Relaxed surfaces of MnGa2Cr3 (P4/mmm)

Miller indices refer to the conventional cell with roughly a = 3.0 Å, c = 9.2 Å. A slab's termination, or an adsorbate's site, needn't be the most stable one. Unless it was free, the lattice is the bulk crystal's, which may come from another functional.

A (110) slab (15 Cr, 10 Ga and 5 Mn atoms, net moment 37.9 μB), relaxed in r2SCAN:
30
Lattice="4.2787 0 0 0 9.1648 0 0 0 22.8374" pbc="T T F"
Ga 0 1.634 6.885
Ga 0 7.531 6.885
Mn 2.139 0 6.966
Cr 2.139 3.06 7.151
Cr 0 4.582 7.174
Cr 2.139 6.105 7.151
Mn 0 0 9.222
Ga 2.139 1.557 9.262
Cr 0 3.125 9.274
Cr 2.139 4.582 9.267
Cr 0 6.039 9.274
Ga 2.139 7.608 9.262
Mn 2.139 0 11.419
Ga 0 1.566 11.419
Cr 2.139 3.132 11.419
Cr 0 4.582 11.419
Cr 2.139 6.033 11.419
Ga 0 7.599 11.419
Mn 0 0 13.615
Ga 2.139 1.557 13.575
Cr 0 3.125 13.563
Cr 2.139 4.582 13.571
Cr 0 6.039 13.563
Ga 2.139 7.608 13.575
Cr 2.139 3.06 15.686
Cr 0 4.582 15.663
Cr 2.139 6.105 15.686
Mn 2.139 0 15.872
Ga 0 1.634 15.952
Ga 0 7.531 15.952

A (102) slab (30 Cr, 20 Ga and 10 Mn atoms, net moment 72.2 μB), relaxed in r2SCAN:
60
Lattice="3.0255 0 0 0 21.9642 0 0 0 26.9041" pbc="T T F"
Cr 1.513 3.233 7.193
Cr 0 12.146 7.482
Cr 0 1.153 7.646
Ga 1.513 10.001 7.845
Ga 1.513 20.988 8.025
Mn 0 7.887 8.171
Ga 1.513 5.788 8.44
Mn 0 18.899 8.353
Ga 1.513 16.821 8.695
Cr 0 14.638 9.045
Cr 0 3.7 9.173
Cr 1.513 12.451 9.573
Cr 1.513 1.525 9.727
Cr 0 10.372 10.065
Cr 0 21.416 10.242
Ga 1.513 8.255 10.377
Ga 1.513 19.267 10.543
Mn 0 6.134 10.761
Mn 0 17.099 10.992
Ga 1.513 14.902 11.218
Ga 1.513 4.001 11.297
Cr 0 12.756 11.665
Cr 0 1.885 11.814
Cr 1.513 10.653 12.122
Cr 1.513 21.746 12.289
Cr 0 8.548 12.549
Cr 0 19.638 12.716
Ga 1.513 6.43 12.941
Ga 1.513 17.483 13.116
Mn 0 4.314 13.452
Mn 0 15.296 13.452
Ga 1.513 13.109 13.788
Ga 1.513 2.198 13.963
Cr 0 10.955 14.188
Cr 0 0.08 14.355
Cr 1.513 8.847 14.615
Cr 1.513 19.94 14.782
Cr 0 6.743 15.09
Cr 0 17.837 15.239
Ga 1.513 4.627 15.607
Ga 1.513 15.69 15.686
Mn 0 13.494 15.913
Mn 0 2.494 16.143
Ga 1.513 11.325 16.361
Ga 1.513 0.373 16.527
Cr 0 9.176 16.662
Cr 0 20.221 16.839
Cr 1.513 7.103 17.177
Cr 1.513 18.142 17.331
Cr 0 4.928 17.731
Cr 0 15.955 17.859
Ga 1.513 13.772 18.209
Ga 1.513 2.84 18.464
Mn 0 11.694 18.551
Mn 0 0.742 18.733
Ga 1.513 9.605 18.879
Ga 1.513 20.591 19.059
Cr 0 7.475 19.259
Cr 0 18.446 19.422
Cr 1.513 5.395 19.711

A (103) slab (15 Cr, 10 Ga and 5 Mn atoms, net moment 35.9 μB), relaxed in r2SCAN:
30
Lattice="3.0255 0 0 0 12.8986 0 0 0 22.9847" pbc="T T F"
Ga 1.513 6.748 7.045
Cr 0 0.192 7.147
Cr 0 4.578 7.11
Mn 0 8.832 7.136
Cr 1.513 2.388 7.22
Ga 1.513 10.934 7.186
Cr 0 2.248 9.23
Cr 1.513 0.095 9.282
Ga 1.513 4.422 9.263
Mn 0 6.606 9.426
Ga 1.513 8.771 9.361
Cr 0 10.899 9.423
Cr 0 0.058 11.416
Ga 1.513 2.211 11.38
Mn 0 4.383 11.492
Cr 1.513 10.832 11.492
Ga 1.513 6.555 11.605
Cr 0 8.708 11.569
Mn 0 2.16 13.559
Cr 0 10.766 13.562
Ga 1.513 12.893 13.624
Ga 1.513 4.343 13.722
Cr 1.513 8.67 13.703
Cr 0 6.517 13.755
Cr 1.513 6.378 15.765
Cr 0 8.573 15.838
Ga 1.513 10.731 15.799
Mn 0 12.832 15.849
Ga 1.513 2.018 15.939
Cr 0 4.188 15.875

A (001) slab (6 Cr, 4 Ga and 2 Mn atoms, net moment 13.9 μB), relaxed in r2SCAN with the first 6 atoms held:
12
Lattice="3.0255 0 0 0 3.0255 0 0 0 31.0461" pbc="T T F"
Cr 0 0 11.611
Ga 1.513 1.513 13.178
Mn 0 0 14.741
Ga 1.513 1.513 16.305
Cr 0 0 17.872
Cr 1.513 1.513 19.324
Ga 1.513 1.513 7.329
Cr 0 0 8.684
Cr 1.513 1.513 10.196
Cr 0 0 20.782
Ga 1.513 1.513 22.369
Mn 0 0 23.908

A (001) slab (12 Cr, 8 Ga and 4 Mn atoms, net moment 29.2 μB), relaxed in r2SCAN:
24
Lattice="3.0255 0 0 0 6.051 0 0 0 32.6095" pbc="T T F"
Mn 0 0 7.323
Ga 1.513 1.621 8.647
Ga 1.513 4.43 8.647
Cr 0 0 10.293
Cr 0 3.025 10.264
Cr 1.513 1.511 11.732
Cr 1.513 4.54 11.732
Cr 0 0 13.192
Cr 0 3.025 13.168
Ga 1.513 1.519 14.739
Ga 1.513 4.532 14.739
Mn 0 0 16.304
Mn 0 3.025 16.306
Ga 1.513 1.506 17.871
Ga 1.513 4.545 17.871
Cr 0 0 19.442
Cr 0 3.025 19.417
Cr 1.513 1.514 20.877
Cr 1.513 4.537 20.877
Cr 0 0 22.346
Cr 0 3.025 22.316
Ga 1.513 1.405 23.962
Ga 1.513 4.646 23.962
Mn 0 3.025 25.287

A (102) slab (15 Cr, 10 Ga and 5 Mn atoms, net moment 36.4 μB), relaxed in r2SCAN with the first 11 atoms held:
30
Lattice="3.0255 0 0 0 10.9821 0 0 0 26.4418" pbc="T T F"
Cr 0 3.369 11.265
Cr 1.513 1.324 11.727
Cr 0 10.26 12.19
Ga 1.513 8.119 12.589
Mn 0 5.981 12.99
Ga 1.513 3.843 13.391
Cr 0 1.702 13.79
Cr 1.513 10.639 14.252
Cr 0 8.593 14.714
Ga 1.513 6.452 15.114
Mn 0 4.314 15.515
Cr 0 2.742 7.082
Ga 1.513 0.608 7.472
Mn 0 9.491 7.81
Ga 1.513 7.413 8.167
Cr 0 5.241 8.62
Cr 1.513 3.053 9.171
Cr 0 0.973 9.682
Ga 1.513 9.829 10.018
Mn 0 7.682 10.476
Ga 1.513 5.502 10.788
Ga 1.513 2.164 15.925
Cr 0 0.029 16.304
Cr 1.513 8.936 16.791
Cr 0 6.763 17.245
Ga 1.513 4.64 17.851
Mn 0 2.538 18.107
Ga 1.513 0.438 18.515
Cr 0 9.275 18.873
Cr 1.513 7.166 19.237

A (104) slab (36 Cr, 24 Ga and 12 Mn atoms, net moment 85.4 μB), relaxed in r2SCAN:
72
Lattice="3.0255 0 0 0 30.3611 0 0 0 25.2392" pbc="T T F"
Mn 0 0.226 7.137
Ga 1.513 2.288 7.486
Ga 1.513 17.473 7.586
Cr 0 4.423 7.794
Cr 0 19.576 7.761
Cr 1.513 6.574 8.147
Cr 1.513 21.715 8.165
Cr 0 8.746 8.276
Cr 0 23.881 8.337
Ga 1.513 10.9 8.473
Ga 1.513 26.035 8.491
Mn 0 28.085 8.879
Mn 0 12.909 8.991
Ga 1.513 14.995 9.125
Ga 1.513 30.206 9.248
Cr 0 1.96 9.733
Cr 0 17.033 9.662
Cr 1.513 4.036 9.892
Cr 1.513 19.175 9.89
Cr 0 6.172 10.129
Cr 0 21.295 10.137
Ga 1.513 8.326 10.385
Ga 1.513 23.442 10.455
Mn 0 10.448 10.83
Mn 0 25.593 10.838
Ga 1.513 12.579 11.15
Ga 1.513 27.748 11.069
Cr 0 14.685 11.436
Cr 0 29.864 11.438
Cr 1.513 16.75 11.733
Cr 1.513 1.595 11.756
Cr 0 18.819 11.942
Cr 0 3.695 12.009
Ga 1.513 5.845 12.25
Ga 1.513 20.948 12.251
Mn 0 7.992 12.586
Mn 0 23.079 12.653
Ga 1.513 10.122 12.988
Ga 1.513 25.225 12.989
Cr 0 27.375 13.23
Cr 0 12.251 13.297
Cr 1.513 14.32 13.506
Cr 1.513 29.475 13.483
Cr 0 1.207 13.801
Cr 0 16.386 13.803
Ga 1.513 18.492 14.09
Ga 1.513 3.322 14.17
Mn 0 5.477 14.401
Mn 0 20.622 14.409
Ga 1.513 7.628 14.784
Ga 1.513 22.745 14.854
Cr 0 9.775 15.103
Cr 0 24.898 15.11
Cr 1.513 11.895 15.35
Cr 1.513 27.034 15.347
Cr 0 29.111 15.506
Cr 0 14.037 15.577
Ga 1.513 0.864 15.991
Ga 1.513 16.075 16.114
Mn 0 18.162 16.249
Mn 0 2.985 16.36
Ga 1.513 5.035 16.749
Ga 1.513 20.17 16.767
Cr 0 7.19 16.902
Cr 0 22.324 16.963
Cr 1.513 9.355 17.074
Cr 1.513 24.496 17.092
Cr 0 26.647 17.445
Cr 0 11.494 17.478
Ga 1.513 13.597 17.654
Ga 1.513 28.782 17.754
Mn 0 0.483 18.102

A (104) slab (18 Cr, 12 Ga and 6 Mn atoms, net moment 42.7 μB), relaxed in r2SCAN with the first 14 atoms held:
36
Lattice="3.0255 0 0 0 15.1806 0 0 0 24.9061" pbc="T T F"
Ga 1.513 8.207 10.46
Mn 0 10.357 10.793
Ga 1.513 12.507 11.126
Cr 0 14.658 11.462
Cr 1.513 1.56 11.706
Cr 0 3.643 11.951
Ga 1.513 5.795 12.287
Mn 0 7.945 12.62
Ga 1.513 10.095 12.953
Cr 0 12.247 13.288
Cr 1.513 14.329 13.533
Cr 0 1.231 13.777
Ga 1.513 3.383 14.113
Mn 0 5.533 14.446
Mn 0 0.127 7.152
Ga 1.513 2.203 7.45
Cr 0 4.349 7.758
Cr 1.513 6.497 8.153
Cr 0 8.64 8.335
Ga 1.513 10.794 8.447
Mn 0 12.82 8.929
Ga 1.513 14.94 9.266
Cr 0 1.886 9.69
Cr 1.513 3.96 9.848
Cr 0 6.072 10.13
Ga 1.513 7.659 14.829
Cr 0 9.798 15.102
Cr 1.513 11.911 15.353
Cr 0 14.054 15.585
Ga 1.513 0.92 16.091
Mn 0 3.017 16.25
Ga 1.513 5.031 16.783
Cr 0 7.203 16.94
Cr 1.513 9.38 17.08
Cr 0 11.513 17.482
Ga 1.513 13.614 17.664

A (107) slab (27 Cr, 18 Ga and 9 Mn atoms, net moment 63.1 μB), relaxed in r2SCAN with the first 22 atoms held:
54
Lattice="3.0255 0 0 0 23.0763 0 0 0 27.0308" pbc="T T F"
Ga 1.513 4.407 11.48
Cr 0 15.99 11.582
Cr 0 22.696 11.844
Ga 1.513 11.202 11.946
Mn 0 6.416 12.314
Cr 1.513 17.955 12.314
Ga 1.513 1.631 12.681
Cr 0 13.213 12.783
Cr 0 19.92 13.046
Ga 1.513 8.426 13.148
Mn 0 3.64 13.515
Cr 1.513 15.178 13.515
Ga 1.513 21.93 13.883
Cr 0 10.436 13.985
Cr 0 17.143 14.247
Ga 1.513 5.649 14.349
Mn 0 0.863 14.717
Cr 1.513 12.401 14.717
Ga 1.513 19.154 15.085
Cr 0 7.66 15.187
Cr 0 14.366 15.449
Ga 1.513 2.872 15.551
Ga 1.513 22.364 7.286
Cr 0 1.295 7.936
Ga 1.513 19.567 8.507
Cr 1.513 3.268 8.836
Cr 0 21.475 9.203
Cr 0 5.314 9.513
Ga 1.513 16.805 9.704
Cr 1.513 0.412 9.918
Mn 0 12.081 10.002
Ga 1.513 7.378 10.13
Cr 0 18.722 10.371
Ga 1.513 14.078 10.607
Cr 0 2.403 10.654
Mn 0 9.229 11.072
Cr 1.513 20.722 11.165
Cr 1.513 9.637 15.876
Mn 0 21.115 15.963
Ga 1.513 16.373 16.284
Cr 0 4.883 16.381
Cr 0 11.599 16.658
Ga 1.513 22.979 16.895
Cr 1.513 6.883 17.12
Mn 0 18.362 17.094
Cr 0 1.968 17.518
Ga 1.513 13.598 17.491
Cr 0 8.931 17.832
Cr 1.513 4.018 18.196
Mn 0 15.612 18.3
Ga 1.513 10.772 18.93
Cr 0 6.004 19.095
Mn 0 12.783 19.44
Ga 1.513 8.01 19.749

A (114) slab (21 Cr, 14 Ga and 7 Mn atoms, net moment 50.5 μB), relaxed in r2SCAN:
42
Lattice="4.2787 0 0 0 12.5388 0 0 0 25.6441" pbc="T T F"
Cr 0 2.224 7.218
Ga 0 12.183 7.637
Mn 0 9.621 8.234
Cr 2.139 3.421 8.274
Ga 0 7.083 8.625
Cr 2.139 0.864 8.711
Ga 2.139 10.845 8.951
Cr 0 4.475 9.23
Cr 0 1.902 9.723
Mn 2.139 8.351 9.683
Ga 2.139 5.738 9.761
Cr 0 11.889 10.284
Cr 2.139 3.042 10.707
Ga 0 9.313 10.82
Cr 2.139 0.461 11.285
Mn 0 6.68 11.271
Ga 0 4.117 11.769
Cr 2.139 10.465 11.803
Cr 0 1.51 12.254
Ga 2.139 7.854 12.317
Mn 2.139 5.239 12.822
Cr 0 11.508 12.822
Ga 2.139 2.623 13.327
Cr 0 8.967 13.39
Cr 2.139 0.012 13.841
Ga 0 6.36 13.875
Mn 0 3.797 14.373
Cr 2.139 10.017 14.359
Ga 0 1.165 14.824
Cr 2.139 7.435 14.937
Cr 0 11.127 15.36
Ga 2.139 4.74 15.883
Cr 0 8.575 15.921
Mn 2.139 2.127 15.962
Cr 0 6.003 16.415
Ga 2.139 12.171 16.693
Cr 2.139 9.613 16.933
Ga 0 3.395 17.019
Mn 0 0.856 17.41
Cr 2.139 7.057 17.37
Ga 0 10.833 18.007
Cr 0 8.253 18.426

A (105) slab (21 Cr, 14 Ga and 7 Mn atoms, net moment 49.5 μB), relaxed in r2SCAN with the first 17 atoms held:
42
Lattice="3.0255 0 0 0 17.6871 0 0 0 26.2682" pbc="T T F"
Ga 1.513 14.616 10.829
Ga 1.513 7.82 11.29
Cr 0 16.721 11.385
Cr 1.513 1.081 11.843
Mn 0 9.924 11.843
Cr 0 3.127 12.301
Ga 1.513 12.028 12.396
Ga 1.513 5.233 12.857
Cr 0 14.134 12.953
Mn 0 7.336 13.411
Cr 1.513 16.18 13.411
Cr 0 0.539 13.869
Ga 1.513 9.44 13.964
Ga 1.513 2.645 14.425
Cr 0 11.546 14.52
Mn 0 4.749 14.978
Cr 1.513 13.592 14.978
Mn 0 0.099 7.172
Ga 1.513 2.141 7.662
Cr 0 4.251 8.202
Mn 0 15.14 8.744
Cr 1.513 6.349 8.817
Cr 0 8.46 9.22
Ga 1.513 17.229 9.242
Ga 1.513 10.587 9.552
Cr 0 1.604 9.866
Cr 1.513 3.653 10.242
Mn 0 12.552 10.226
Cr 0 5.726 10.74
Cr 0 15.696 15.443
Ga 1.513 6.829 15.577
Ga 1.513 0.012 16.117
Cr 0 8.928 16.072
Mn 0 2.074 16.519
Cr 1.513 11.004 16.539
Cr 0 13.103 16.997
Ga 1.513 4.02 17.258
Ga 1.513 15.093 17.421
Cr 0 6.162 17.628
Cr 1.513 8.307 17.996
Cr 0 10.386 18.622
Ga 1.513 12.467 19.008

A (203) slab (24 Cr, 16 Ga and 8 Mn atoms, net moment 58.3 μB), relaxed in r2SCAN with the first 19 atoms held:
48
Lattice="3.0255 0 0 0 20.4537 0 0 0 25.7695" pbc="T T F"
Cr 0 0.12 10.563
Ga 1.513 4.798 11.191
Cr 1.513 11.648 11.207
Ga 1.513 18.498 11.223
Cr 0 2.723 11.851
Cr 0 9.676 11.918
Mn 0 16.426 11.885
Ga 1.513 14.354 12.547
Cr 1.513 0.75 12.563
Ga 1.513 7.6 12.579
Mn 0 5.528 13.24
Cr 0 12.278 13.207
Cr 0 19.231 13.274
Ga 1.513 3.455 13.902
Cr 1.513 10.306 13.918
Ga 1.513 17.156 13.934
Cr 0 1.38 14.563
Cr 0 8.333 14.629
Mn 0 15.083 14.596
Cr 1.513 3.543 7.182
Ga 1.513 10.29 7.245
Cr 0 1.486 7.806
Mn 0 8.262 7.755
Ga 1.513 6.214 8.225
Ga 1.513 19.84 8.436
Cr 1.513 13.006 8.512
Cr 0 4.196 9.109
Mn 0 17.802 9.134
Cr 0 11.074 9.191
Ga 1.513 15.717 9.549
Cr 1.513 2.11 9.827
Ga 1.513 8.997 9.856
Mn 0 6.883 10.475
Cr 0 13.731 10.46
Ga 1.513 12.989 15.302
Cr 1.513 19.827 15.304
Ga 1.513 6.199 15.436
Cr 0 10.917 15.906
Mn 0 4.102 16.031
Cr 0 17.737 16.075
Ga 1.513 2.063 16.691
Cr 1.513 8.932 16.673
Ga 1.513 15.653 16.843
Cr 0 20.423 17.331
Mn 0 13.638 17.439
Cr 0 6.904 17.468
Ga 1.513 11.607 18.042
Cr 0 9.539 18.706
